Relaxed surfaces of Rh6Pt3Sn (R-3m)

Miller indices refer to the conventional cell with roughly a = 5.4 Å, c = 33.9 Å. A slab's termination, or an adsorbate's site, needn't be the most stable one. Unless it was free, the lattice is the bulk crystal's, which may come from another functional.

A (0001) slab (6 Pt, 12 Rh and 2 Sn atoms), relaxed in r2SCAN:
20
Lattice="5.4965 0 0 -2.7482 4.7601 0 0 0 23.2757" pbc="T T F"
Sn 0 0 6.989
Pt 2.748 0.01 7.258
Pt 1.383 2.375 7.258
Pt 4.114 2.375 7.258
Rh 0 1.588 9.504
Rh 2.748 1.587 9.519
Rh -1.373 3.966 9.504
Rh 1.373 3.966 9.504
Rh 1.374 0.793 11.638
Rh 4.122 0.793 11.638
Rh 0 3.173 11.638
Rh 2.748 3.173 11.638
Rh 0 0 13.757
Rh -1.373 2.38 13.772
Rh 1.373 2.38 13.772
Rh 0 4.759 13.772
Pt 0 1.577 16.018
Pt -1.383 3.972 16.018
Pt 1.383 3.972 16.018
Sn 2.748 1.587 16.286
